Relaxed structures from a DFT study of Ir(MeCp)(chd) adsorbed on Ir(111) precovered with 3.7 NH per nm²

They can include metastable forms and reference structures, such as a clean host or a free molecule. Learned potentials proposed many of the starting structures, and made any amorphous part.

A slab (H6Ir150N6), relaxed in rev-vdW-DF2 with the first 100 atoms held:
162
Lattice="13.643 0 0 -6.8215 11.8152 0 0 0 27.5" pbc="T T F"
Ir 1.364 0.788 6
Ir 4.093 0.788 6
Ir 6.821 0.788 6
Ir 9.55 0.788 6
Ir 12.279 0.788 6
Ir 0 3.151 6
Ir 2.729 3.151 6
Ir 5.457 3.151 6
Ir 8.186 3.151 6
Ir 10.914 3.151 6
Ir -1.364 5.514 6
Ir 1.364 5.514 6
Ir 4.093 5.514 6
Ir 6.822 5.514 6
Ir 9.55 5.514 6
Ir -2.729 7.877 6
Ir 0 7.877 6
Ir 2.729 7.877 6
Ir 5.457 7.877 6
Ir 8.186 7.877 6
Ir -4.093 10.24 6
Ir -1.364 10.24 6
Ir 1.364 10.24 6
Ir 4.093 10.24 6
Ir 6.822 10.24 6
Ir 0 0 8.228
Ir 2.729 0 8.228
Ir 5.457 0 8.228
Ir 8.186 0 8.228
Ir 10.914 0 8.228
Ir -1.364 2.363 8.228
Ir 1.364 2.363 8.228
Ir 4.093 2.363 8.228
Ir 6.822 2.363 8.228
Ir 9.55 2.363 8.228
Ir -2.729 4.726 8.228
Ir 0 4.726 8.228
Ir 2.729 4.726 8.228
Ir 5.457 4.726 8.228
Ir 8.186 4.726 8.228
Ir -4.093 7.089 8.228
Ir -1.364 7.089 8.228
Ir 1.364 7.089 8.228
Ir 4.093 7.089 8.228
Ir 6.821 7.089 8.228
Ir -5.457 9.452 8.228
Ir -2.729 9.452 8.228
Ir 0 9.452 8.228
Ir 2.729 9.452 8.228
Ir 5.457 9.452 8.228
Ir 0 1.575 10.456
Ir 2.729 1.575 10.456
Ir 5.457 1.575 10.456
Ir 8.186 1.575 10.456
Ir 10.914 1.575 10.456
Ir -1.364 3.938 10.456
Ir 1.364 3.938 10.456
Ir 4.093 3.938 10.456
Ir 6.822 3.938 10.456
Ir 9.55 3.938 10.456
Ir -2.729 6.301 10.456
Ir 0 6.301 10.456
Ir 2.729 6.301 10.456
Ir 5.457 6.301 10.456
Ir 8.186 6.301 10.456
Ir -4.093 8.665 10.456
Ir -1.364 8.665 10.456
Ir 1.364 8.665 10.456
Ir 4.093 8.665 10.456
Ir 6.821 8.665 10.456
Ir -5.457 11.027 10.456
Ir -2.729 11.027 10.456
Ir 0 11.027 10.456
Ir 2.729 11.027 10.456
Ir 5.457 11.027 10.456
Ir 1.364 0.788 12.684
Ir 4.093 0.788 12.684
Ir 6.821 0.788 12.684
Ir 9.55 0.788 12.684
Ir 12.279 0.788 12.684
Ir 0 3.151 12.684
Ir 2.729 3.151 12.684
Ir 5.457 3.151 12.684
Ir 8.186 3.151 12.684
Ir 10.914 3.151 12.684
Ir -1.364 5.514 12.684
Ir 1.364 5.514 12.684
Ir 4.093 5.514 12.684
Ir 6.822 5.514 12.684
Ir 9.55 5.514 12.684
Ir -2.729 7.877 12.684
Ir 0 7.877 12.684
Ir 2.729 7.877 12.684
Ir 5.457 7.877 12.684
Ir 8.186 7.877 12.684
Ir -4.093 10.24 12.684
Ir -1.364 10.24 12.684
Ir 1.364 10.24 12.684
Ir 4.093 10.24 12.684
Ir 6.822 10.24 12.684
Ir 0 0.003 14.86
Ir 5.459 -0.001 14.912
Ir 8.185 0.001 14.909
Ir -1.363 2.364 14.915
Ir 1.365 2.363 14.913
Ir 4.097 2.369 14.9
Ir 6.821 2.362 14.863
Ir 9.548 2.37 14.903
Ir -2.729 4.726 14.86
Ir 0 4.724 14.915
Ir 2.726 4.725 14.86
Ir 5.454 4.721 14.915
Ir 8.192 4.716 14.916
Ir -4.081 7.089 14.916
Ir -1.372 7.088 14.903
Ir 1.376 7.09 14.904
Ir 4.085 7.087 14.915
Ir 6.822 7.089 14.872
Ir -5.455 9.457 14.915
Ir -2.728 9.453 14.863
Ir -0.001 9.453 14.909
Ir 2.728 9.452 14.864
Ir 5.455 9.46 14.915
Ir -4.096 11.808 14.9
Ir 4.097 11.805 14.904
Ir 2.774 1.549 17.068
Ir 10.876 1.554 17.07
Ir 4.098 3.939 17.145
Ir 9.551 3.944 17.141
Ir 6.821 3.99 17.15
Ir -2.733 6.298 17.141
Ir -0.001 6.345 17.07
Ir 2.732 6.297 17.14
Ir 5.49 6.32 17.073
Ir 8.152 6.321 17.075
Ir 6.822 8.627 17.073
Ir -5.455 11.023 17.145
Ir 0.004 11.025 17.059
Ir 5.463 11.027 17.14
Ir 0 1.627 17.182
Ir 5.411 1.561 17.164
Ir 8.237 1.551 17.171
Ir -1.313 3.909 17.182
Ir 1.319 3.912 17.183
Ir -4.138 8.639 17.15
Ir -1.318 8.632 17.171
Ir 1.327 8.638 17.159
Ir 4.147 8.633 17.165
Ir -2.739 11.074 17.164
Ir 2.733 11.073 17.158
N 0.004 0.017 18.388
N 6.828 2.364 18.352
N -2.707 4.713 18.387
N 2.716 4.714 18.388
N -2.727 9.446 18.352
N 2.735 9.449 18.352
H 0.005 0.005 19.412
H 6.827 2.368 19.377
H -2.713 4.717 19.412
H 2.727 4.719 19.412
H -2.73 9.445 19.377
H 2.737 9.448 19.377

A slab (H6Ir150N6), relaxed in rev-vdW-DF2 with the first 100 atoms held:
162
Lattice="13.643 0 0 -6.8215 11.8152 0 0 0 27.5" pbc="T T F"
Ir 1.364 0.788 6
Ir 4.093 0.788 6
Ir 6.821 0.788 6
Ir 9.55 0.788 6
Ir 12.279 0.788 6
Ir 0 3.151 6
Ir 2.729 3.151 6
Ir 5.457 3.151 6
Ir 8.186 3.151 6
Ir 10.914 3.151 6
Ir -1.364 5.514 6
Ir 1.364 5.514 6
Ir 4.093 5.514 6
Ir 6.822 5.514 6
Ir 9.55 5.514 6
Ir -2.729 7.877 6
Ir 0 7.877 6
Ir 2.729 7.877 6
Ir 5.457 7.877 6
Ir 8.186 7.877 6
Ir -4.093 10.24 6
Ir -1.364 10.24 6
Ir 1.364 10.24 6
Ir 4.093 10.24 6
Ir 6.822 10.24 6
Ir 0 0 8.228
Ir 2.729 0 8.228
Ir 5.457 0 8.228
Ir 8.186 0 8.228
Ir 10.914 0 8.228
Ir -1.364 2.363 8.228
Ir 1.364 2.363 8.228
Ir 4.093 2.363 8.228
Ir 6.822 2.363 8.228
Ir 9.55 2.363 8.228
Ir -2.729 4.726 8.228
Ir 0 4.726 8.228
Ir 2.729 4.726 8.228
Ir 5.457 4.726 8.228
Ir 8.186 4.726 8.228
Ir -4.093 7.089 8.228
Ir -1.364 7.089 8.228
Ir 1.364 7.089 8.228
Ir 4.093 7.089 8.228
Ir 6.821 7.089 8.228
Ir -5.457 9.452 8.228
Ir -2.729 9.452 8.228
Ir 0 9.452 8.228
Ir 2.729 9.452 8.228
Ir 5.457 9.452 8.228
Ir 0 1.575 10.456
Ir 2.729 1.575 10.456
Ir 5.457 1.575 10.456
Ir 8.186 1.575 10.456
Ir 10.914 1.575 10.456
Ir -1.364 3.938 10.456
Ir 1.364 3.938 10.456
Ir 4.093 3.938 10.456
Ir 6.822 3.938 10.456
Ir 9.55 3.938 10.456
Ir -2.729 6.301 10.456
Ir 0 6.301 10.456
Ir 2.729 6.301 10.456
Ir 5.457 6.301 10.456
Ir 8.186 6.301 10.456
Ir -4.093 8.665 10.456
Ir -1.364 8.665 10.456
Ir 1.364 8.665 10.456
Ir 4.093 8.665 10.456
Ir 6.821 8.665 10.456
Ir -5.457 11.027 10.456
Ir -2.729 11.027 10.456
Ir 0 11.027 10.456
Ir 2.729 11.027 10.456
Ir 5.457 11.027 10.456
Ir 1.364 0.788 12.684
Ir 4.093 0.788 12.684
Ir 6.821 0.788 12.684
Ir 9.55 0.788 12.684
Ir 12.279 0.788 12.684
Ir 0 3.151 12.684
Ir 2.729 3.151 12.684
Ir 5.457 3.151 12.684
Ir 8.186 3.151 12.684
Ir 10.914 3.151 12.684
Ir -1.364 5.514 12.684
Ir 1.364 5.514 12.684
Ir 4.093 5.514 12.684
Ir 6.822 5.514 12.684
Ir 9.55 5.514 12.684
Ir -2.729 7.877 12.684
Ir 0 7.877 12.684
Ir 2.729 7.877 12.684
Ir 5.457 7.877 12.684
Ir 8.186 7.877 12.684
Ir -4.093 10.24 12.684
Ir -1.364 10.24 12.684
Ir 1.364 10.24 12.684
Ir 4.093 10.24 12.684
Ir 6.822 10.24 12.684
Ir 2.731 0 14.905
Ir 5.456 0.001 14.863
Ir 8.186 0.003 14.91
Ir 10.911 0.002 14.87
Ir 13.639 0 14.9
Ir 1.366 2.362 14.881
Ir 4.095 2.355 14.927
Ir 6.808 2.361 14.914
Ir 9.555 2.366 14.907
Ir 12.28 2.35 14.914
Ir 0.003 4.733 14.906
Ir 2.737 4.728 14.913
Ir 5.459 4.728 14.861
Ir 8.183 4.728 14.906
Ir 10.911 4.726 14.89
Ir -1.365 7.081 14.899
Ir 1.364 7.089 14.868
Ir 4.092 7.082 14.906
Ir 6.827 7.08 14.912
Ir 9.548 7.089 14.895
Ir -5.459 9.456 14.896
Ir -2.723 9.459 14.899
Ir 0.001 9.452 14.91
Ir 2.729 9.452 14.906
Ir 5.454 9.456 14.895
Ir 5.445 1.562 17.128
Ir 8.191 1.629 17.066
Ir 10.923 1.633 17.143
Ir -1.321 3.911 17.081
Ir 1.364 3.957 17.072
Ir 2.731 6.302 17.146
Ir -1.412 8.631 17.056
Ir 4.132 8.647 17.064
Ir -4.1 8.726 17.075
Ir 6.826 8.672 17.071
Ir -0.013 1.605 17.168
Ir 2.724 1.609 17.165
Ir 4.041 3.918 17.151
Ir 6.828 3.904 17.163
Ir 9.544 3.916 17.169
Ir -2.692 6.321 17.177
Ir -0.061 6.275 17.158
Ir 8.191 6.348 17.164
Ir 5.459 6.353 17.151
Ir 1.36 8.719 17.172
Ir -5.465 11 17.169
Ir -2.73 10.988 17.162
Ir 0.05 11.001 17.181
Ir 2.676 11.002 17.175
Ir 5.468 10.991 17.161
N 10.902 0.015 18.353
N 1.354 0.791 18.402
N 5.444 4.736 18.358
N 9.56 5.525 18.394
N 1.335 7.096 18.363
N -1.351 11.799 18.384
H 10.905 0.026 19.377
H 1.35 0.77 19.426
H 5.439 4.745 19.382
H 9.565 5.52 19.418
H 1.331 7.092 19.388
H -1.352 11.805 19.409

A slab (H6Ir150N6), relaxed in rev-vdW-DF2 with the first 100 atoms held:
162
Lattice="13.643 0 0 -6.8215 11.8152 0 0 0 27.5" pbc="T T F"
Ir 1.364 0.788 6
Ir 4.093 0.788 6
Ir 6.821 0.788 6
Ir 9.55 0.788 6
Ir 12.279 0.788 6
Ir 0 3.151 6
Ir 2.729 3.151 6
Ir 5.457 3.151 6
Ir 8.186 3.151 6
Ir 10.914 3.151 6
Ir -1.364 5.514 6
Ir 1.364 5.514 6
Ir 4.093 5.514 6
Ir 6.822 5.514 6
Ir 9.55 5.514 6
Ir -2.729 7.877 6
Ir 0 7.877 6
Ir 2.729 7.877 6
Ir 5.457 7.877 6
Ir 8.186 7.877 6
Ir -4.093 10.24 6
Ir -1.364 10.24 6
Ir 1.364 10.24 6
Ir 4.093 10.24 6
Ir 6.822 10.24 6
Ir 0 0 8.228
Ir 2.729 0 8.228
Ir 5.457 0 8.228
Ir 8.186 0 8.228
Ir 10.914 0 8.228
Ir -1.364 2.363 8.228
Ir 1.364 2.363 8.228
Ir 4.093 2.363 8.228
Ir 6.822 2.363 8.228
Ir 9.55 2.363 8.228
Ir -2.729 4.726 8.228
Ir 0 4.726 8.228
Ir 2.729 4.726 8.228
Ir 5.457 4.726 8.228
Ir 8.186 4.726 8.228
Ir -4.093 7.089 8.228
Ir -1.364 7.089 8.228
Ir 1.364 7.089 8.228
Ir 4.093 7.089 8.228
Ir 6.821 7.089 8.228
Ir -5.457 9.452 8.228
Ir -2.729 9.452 8.228
Ir 0 9.452 8.228
Ir 2.729 9.452 8.228
Ir 5.457 9.452 8.228
Ir 0 1.575 10.456
Ir 2.729 1.575 10.456
Ir 5.457 1.575 10.456
Ir 8.186 1.575 10.456
Ir 10.914 1.575 10.456
Ir -1.364 3.938 10.456
Ir 1.364 3.938 10.456
Ir 4.093 3.938 10.456
Ir 6.822 3.938 10.456
Ir 9.55 3.938 10.456
Ir -2.729 6.301 10.456
Ir 0 6.301 10.456
Ir 2.729 6.301 10.456
Ir 5.457 6.301 10.456
Ir 8.186 6.301 10.456
Ir -4.093 8.665 10.456
Ir -1.364 8.665 10.456
Ir 1.364 8.665 10.456
Ir 4.093 8.665 10.456
Ir 6.821 8.665 10.456
Ir -5.457 11.027 10.456
Ir -2.729 11.027 10.456
Ir 0 11.027 10.456
Ir 2.729 11.027 10.456
Ir 5.457 11.027 10.456
Ir 1.364 0.788 12.684
Ir 4.093 0.788 12.684
Ir 6.821 0.788 12.684
Ir 9.55 0.788 12.684
Ir 12.279 0.788 12.684
Ir 0 3.151 12.684
Ir 2.729 3.151 12.684
Ir 5.457 3.151 12.684
Ir 8.186 3.151 12.684
Ir 10.914 3.151 12.684
Ir -1.364 5.514 12.684
Ir 1.364 5.514 12.684
Ir 4.093 5.514 12.684
Ir 6.822 5.514 12.684
Ir 9.55 5.514 12.684
Ir -2.729 7.877 12.684
Ir 0 7.877 12.684
Ir 2.729 7.877 12.684
Ir 5.457 7.877 12.684
Ir 8.186 7.877 12.684
Ir -4.093 10.24 12.684
Ir -1.364 10.24 12.684
Ir 1.364 10.24 12.684
Ir 4.093 10.24 12.684
Ir 6.822 10.24 12.684
Ir 2.733 0.001 14.883
Ir 8.185 0.002 14.909
Ir 10.918 0.003 14.902
Ir 1.364 2.364 14.902
Ir 4.09 2.356 14.895
Ir 6.823 2.358 14.906
Ir 9.548 2.364 14.864
Ir 12.274 2.365 14.903
Ir 0.001 4.73 14.883
Ir 2.72 4.726 14.895
Ir 5.455 4.724 14.884
Ir 8.196 4.724 14.913
Ir 10.909 4.731 14.911
Ir -4.093 7.09 14.86
Ir -1.363 7.1 14.928
Ir 1.362 7.095 14.9
Ir 4.092 7.092 14.905
Ir 6.821 7.095 14.912
Ir -5.455 9.446 14.91
Ir -2.719 9.446 14.929
Ir 2.73 9.448 14.907
Ir -0.002 9.452 14.864
Ir 5.456 9.452 14.863
Ir -1.361 11.81 14.9
Ir 6.821 11.81 14.899
Ir 2.739 11.031 17.048
Ir 0.017 1.585 17.068
Ir -1.378 3.938 17.071
Ir 9.547 3.936 17.135
Ir 4.118 3.954 17.076
Ir 6.778 3.952 17.067
Ir 5.449 6.259 17.065
Ir 8.136 6.273 17.15
Ir -4.099 8.716 17.146
Ir -1.354 8.671 17.121
Ir 6.825 8.658 17.141
Ir -5.463 11.017 17.07
Ir 10.974 1.547 17.176
Ir 2.688 1.618 17.171
Ir 5.481 1.587 17.166
Ir 8.133 1.557 17.158
Ir 1.38 3.886 17.165
Ir -2.677 6.268 17.158
Ir -0.026 6.275 17.163
Ir 2.752 6.315 17.172
Ir 4.049 8.632 17.156
Ir 1.406 8.67 17.165
Ir -2.766 11.023 17.16
Ir 0.023 11.059 17.167
Ir 5.463 11.088 17.169
N -4.091 7.085 18.342
N 4.071 0.809 18.393
N 9.55 2.337 18.363
N 1.368 5.487 18.393
N 0.012 9.455 18.386
N 5.439 9.46 18.362
H 4.076 0.815 19.417
H 9.548 2.345 19.387
H 1.378 5.486 19.417
H 9.55 7.082 19.366
H 0.008 9.454 19.411
H 5.445 9.454 19.386

A slab (H6Ir150N6), relaxed in rev-vdW-DF2 with the first 100 atoms held:
162
Lattice="13.643 0 0 -6.8215 11.8152 0 0 0 27.5" pbc="T T F"
Ir 1.364 0.788 6
Ir 4.093 0.788 6
Ir 6.821 0.788 6
Ir 9.55 0.788 6
Ir 12.279 0.788 6
Ir 0 3.151 6
Ir 2.729 3.151 6
Ir 5.457 3.151 6
Ir 8.186 3.151 6
Ir 10.914 3.151 6
Ir -1.364 5.514 6
Ir 1.364 5.514 6
Ir 4.093 5.514 6
Ir 6.822 5.514 6
Ir 9.55 5.514 6
Ir -2.729 7.877 6
Ir 0 7.877 6
Ir 2.729 7.877 6
Ir 5.457 7.877 6
Ir 8.186 7.877 6
Ir -4.093 10.24 6
Ir -1.364 10.24 6
Ir 1.364 10.24 6
Ir 4.093 10.24 6
Ir 6.822 10.24 6
Ir 0 0 8.228
Ir 2.729 0 8.228
Ir 5.457 0 8.228
Ir 8.186 0 8.228
Ir 10.914 0 8.228
Ir -1.364 2.363 8.228
Ir 1.364 2.363 8.228
Ir 4.093 2.363 8.228
Ir 6.822 2.363 8.228
Ir 9.55 2.363 8.228
Ir -2.729 4.726 8.228
Ir 0 4.726 8.228
Ir 2.729 4.726 8.228
Ir 5.457 4.726 8.228
Ir 8.186 4.726 8.228
Ir -4.093 7.089 8.228
Ir -1.364 7.089 8.228
Ir 1.364 7.089 8.228
Ir 4.093 7.089 8.228
Ir 6.821 7.089 8.228
Ir -5.457 9.452 8.228
Ir -2.729 9.452 8.228
Ir 0 9.452 8.228
Ir 2.729 9.452 8.228
Ir 5.457 9.452 8.228
Ir 0 1.575 10.456
Ir 2.729 1.575 10.456
Ir 5.457 1.575 10.456
Ir 8.186 1.575 10.456
Ir 10.914 1.575 10.456
Ir -1.364 3.938 10.456
Ir 1.364 3.938 10.456
Ir 4.093 3.938 10.456
Ir 6.822 3.938 10.456
Ir 9.55 3.938 10.456
Ir -2.729 6.301 10.456
Ir 0 6.301 10.456
Ir 2.729 6.301 10.456
Ir 5.457 6.301 10.456
Ir 8.186 6.301 10.456
Ir -4.093 8.665 10.456
Ir -1.364 8.665 10.456
Ir 1.364 8.665 10.456
Ir 4.093 8.665 10.456
Ir 6.821 8.665 10.456
Ir -5.457 11.027 10.456
Ir -2.729 11.027 10.456
Ir 0 11.027 10.456
Ir 2.729 11.027 10.456
Ir 5.457 11.027 10.456
Ir 1.364 0.788 12.684
Ir 4.093 0.788 12.684
Ir 6.821 0.788 12.684
Ir 9.55 0.788 12.684
Ir 12.279 0.788 12.684
Ir 0 3.151 12.684
Ir 2.729 3.151 12.684
Ir 5.457 3.151 12.684
Ir 8.186 3.151 12.684
Ir 10.914 3.151 12.684
Ir -1.364 5.514 12.684
Ir 1.364 5.514 12.684
Ir 4.093 5.514 12.684
Ir 6.822 5.514 12.684
Ir 9.55 5.514 12.684
Ir -2.729 7.877 12.684
Ir 0 7.877 12.684
Ir 2.729 7.877 12.684
Ir 5.457 7.877 12.684
Ir 8.186 7.877 12.684
Ir -4.093 10.24 12.684
Ir -1.364 10.24 12.684
Ir 1.364 10.24 12.684
Ir 4.093 10.24 12.684
Ir 6.822 10.24 12.684
Ir 6.818 7.091 14.849
Ir 5.457 0 14.863
Ir 13.642 -0.001 14.865
Ir -1.363 2.361 14.909
Ir 1.364 2.363 14.905
Ir 4.093 2.366 14.907
Ir 6.82 2.355 14.889
Ir 9.558 2.368 14.888
Ir -2.728 4.726 14.866
Ir 0.002 4.726 14.909
Ir 2.729 4.728 14.865
Ir 5.456 4.734 14.919
Ir 8.188 4.731 14.919
Ir -1.365 7.08 14.888
Ir 1.378 7.09 14.912
Ir 4.095 7.085 14.932
Ir 9.547 7.084 14.919
Ir 8.179 9.45 14.919
Ir -2.722 9.458 14.889
Ir 0.005 9.457 14.913
Ir 2.731 9.451 14.852
Ir 5.461 9.453 14.932
Ir -4.095 11.814 14.907
Ir 1.363 11.809 14.913
Ir 4.099 11.803 14.912
Ir 2.733 1.573 17.054
Ir 8.225 1.595 17.073
Ir 10.88 1.56 17.068
Ir 6.825 3.89 17.082
Ir -0.004 6.339 17.068
Ir 2.729 6.293 17.131
Ir 5.456 6.308 17.142
Ir 8.192 6.298 17.143
Ir -1.361 8.62 17.073
Ir -4.049 8.686 17.082
Ir 4.082 8.671 17.14
Ir 6.815 8.662 17.142
Ir 0.003 11.026 17.139
Ir 5.465 11.032 17.131
Ir -0.004 1.633 17.177
Ir 5.454 1.622 17.17
Ir -1.317 3.911 17.175
Ir 1.313 3.913 17.177
Ir 4.151 3.91 17.173
Ir 9.502 3.924 17.159
Ir -2.74 6.35 17.159
Ir 1.312 8.647 17.158
Ir -5.403 10.991 17.173
Ir -2.771 11.007 17.17
Ir 2.718 11.081 17.158
N 0.025 0.011 18.37
N 5.449 0.005 18.368
N -2.725 4.724 18.353
N 2.732 4.699 18.37
N 6.833 7.083 18.401
N 2.702 9.467 18.372
H 0.02 0.002 19.394
H 5.45 0.004 19.393
H 2.737 4.708 19.394
H 10.902 4.733 19.377
H 6.836 7.081 19.425
H 2.692 9.473 19.396

A slab (C12H21Ir151N6), relaxed in rev-vdW-DF2 with the first 100 atoms held:
190
Lattice="13.643 0 0 -6.8215 11.8152 0 0 0 32.5" pbc="T T F"
Ir 1.364 0.788 6
Ir 4.093 0.788 6
Ir 6.821 0.788 6
Ir 9.55 0.788 6
Ir 12.279 0.788 6
Ir 0 3.151 6
Ir 2.729 3.151 6
Ir 5.457 3.151 6
Ir 8.186 3.151 6
Ir 10.914 3.151 6
Ir -1.364 5.514 6
Ir 1.364 5.514 6
Ir 4.093 5.514 6
Ir 6.822 5.514 6
Ir 9.55 5.514 6
Ir -2.729 7.877 6
Ir 0 7.877 6
Ir 2.729 7.877 6
Ir 5.457 7.877 6
Ir 8.186 7.877 6
Ir -4.093 10.24 6
Ir -1.364 10.24 6
Ir 1.364 10.24 6
Ir 4.093 10.24 6
Ir 6.822 10.24 6
Ir 0 0 8.228
Ir 2.729 0 8.228
Ir 5.457 0 8.228
Ir 8.186 0 8.228
Ir 10.914 0 8.228
Ir -1.364 2.363 8.228
Ir 1.364 2.363 8.228
Ir 4.093 2.363 8.228
Ir 6.822 2.363 8.228
Ir 9.55 2.363 8.228
Ir -2.729 4.726 8.228
Ir 0 4.726 8.228
Ir 2.729 4.726 8.228
Ir 5.457 4.726 8.228
Ir 8.186 4.726 8.228
Ir -4.093 7.089 8.228
Ir -1.364 7.089 8.228
Ir 1.364 7.089 8.228
Ir 4.093 7.089 8.228
Ir 6.821 7.089 8.228
Ir -5.457 9.452 8.228
Ir -2.729 9.452 8.228
Ir 0 9.452 8.228
Ir 2.729 9.452 8.228
Ir 5.457 9.452 8.228
Ir 0 1.575 10.456
Ir 2.729 1.575 10.456
Ir 5.457 1.575 10.456
Ir 8.186 1.575 10.456
Ir 10.914 1.575 10.456
Ir -1.364 3.938 10.456
Ir 1.364 3.938 10.456
Ir 4.093 3.938 10.456
Ir 6.822 3.938 10.456
Ir 9.55 3.938 10.456
Ir -2.729 6.301 10.456
Ir 0 6.301 10.456
Ir 2.729 6.301 10.456
Ir 5.457 6.301 10.456
Ir 8.186 6.301 10.456
Ir -4.093 8.665 10.456
Ir -1.364 8.665 10.456
Ir 1.364 8.665 10.456
Ir 4.093 8.665 10.456
Ir 6.821 8.665 10.456
Ir -5.457 11.027 10.456
Ir -2.729 11.027 10.456
Ir 0 11.027 10.456
Ir 2.729 11.027 10.456
Ir 5.457 11.027 10.456
Ir 1.364 0.788 12.684
Ir 4.093 0.788 12.684
Ir 6.821 0.788 12.684
Ir 9.55 0.788 12.684
Ir 12.279 0.788 12.684
Ir 0 3.151 12.684
Ir 2.729 3.151 12.684
Ir 5.457 3.151 12.684
Ir 8.186 3.151 12.684
Ir 10.914 3.151 12.684
Ir -1.364 5.514 12.684
Ir 1.364 5.514 12.684
Ir 4.093 5.514 12.684
Ir 6.822 5.514 12.684
Ir 9.55 5.514 12.684
Ir -2.729 7.877 12.684
Ir 0 7.877 12.684
Ir 2.729 7.877 12.684
Ir 5.457 7.877 12.684
Ir 8.186 7.877 12.684
Ir -4.093 10.24 12.684
Ir -1.364 10.24 12.684
Ir 1.364 10.24 12.684
Ir 4.093 10.24 12.684
Ir 6.822 10.24 12.684
Ir 2.733 -0.001 14.903
Ir 5.457 0.001 14.863
Ir 8.187 0.002 14.912
Ir 10.91 0.003 14.87
Ir 13.637 -0.001 14.898
Ir 1.366 2.362 14.88
Ir 4.098 2.356 14.923
Ir 6.808 2.361 14.915
Ir 9.555 2.366 14.908
Ir 12.278 2.351 14.91
Ir 0.003 4.732 14.907
Ir 2.738 4.727 14.914
Ir 5.46 4.728 14.86
Ir 8.183 4.728 14.908
Ir 10.91 4.727 14.89
Ir -1.364 7.081 14.9
Ir 1.364 7.089 14.869
Ir 4.092 7.082 14.907
Ir 6.827 7.08 14.911
Ir 9.548 7.088 14.895
Ir -5.459 9.455 14.894
Ir -2.723 9.459 14.9
Ir 0.001 9.452 14.911
Ir 2.729 9.452 14.908
Ir 5.454 9.456 14.896
Ir 5.444 1.561 17.129
Ir 8.191 1.628 17.067
Ir 10.925 1.632 17.144
Ir -1.321 3.909 17.08
Ir 4.045 3.915 17.148
Ir 1.365 3.955 17.073
Ir 2.732 6.3 17.147
Ir -1.412 8.631 17.058
Ir 4.132 8.646 17.066
Ir -4.101 8.726 17.076
Ir 6.827 8.672 17.071
Ir -0.014 1.6 17.163
Ir 2.725 1.604 17.161
Ir 6.828 3.904 17.165
Ir 9.545 3.915 17.171
Ir -2.692 6.321 17.178
Ir -0.062 6.274 17.16
Ir 8.191 6.349 17.166
Ir 5.46 6.352 17.152
Ir 1.361 8.717 17.175
Ir -5.464 11.009 17.162
Ir -2.728 10.988 17.165
Ir 0.05 11.001 17.184
Ir 2.679 11.002 17.179
Ir 5.468 10.991 17.163
N 10.905 0.017 18.359
N 1.352 0.799 18.396
N 5.443 4.735 18.36
N 9.56 5.525 18.395
N 1.336 7.091 18.365
N -1.351 11.802 18.39
H 5.473 0.001 19.414
H 10.911 0.035 19.383
H 1.348 0.786 19.446
H 5.438 4.745 19.385
H 9.565 5.521 19.419
H 1.332 7.084 19.39
H 1.491 3.303 19.478
H 7.035 10.426 19.957
H -3.913 10.572 19.994
H -0.61 2.57 20.149
C 1.383 3.327 20.581
H 3.328 2.256 20.755
H 1.673 4.352 20.882
C -5.987 10.458 20.851
C -4.552 10.517 20.875
C -0.055 3.01 20.998
C 2.343 2.338 21.231
H -0.606 3.927 21.281
Ir 1.434 0.481 21.928
C -0.039 2.025 22.152
C -4.121 10.429 22.238
C 7.214 10.375 22.219
H 12.616 1.691 22.488
H 6.18 10.308 22.55
H -3.089 10.441 22.583
C 2.308 2.258 22.674
C -5.277 10.341 23.079
C 0.972 2.122 23.187
H 3.185 2.224 23.324
H 0.777 1.964 24.25
C -5.288 10.189 24.566
H -5.239 9.124 24.849
H 7.436 10.606 25.002
H -4.429 10.696 25.027
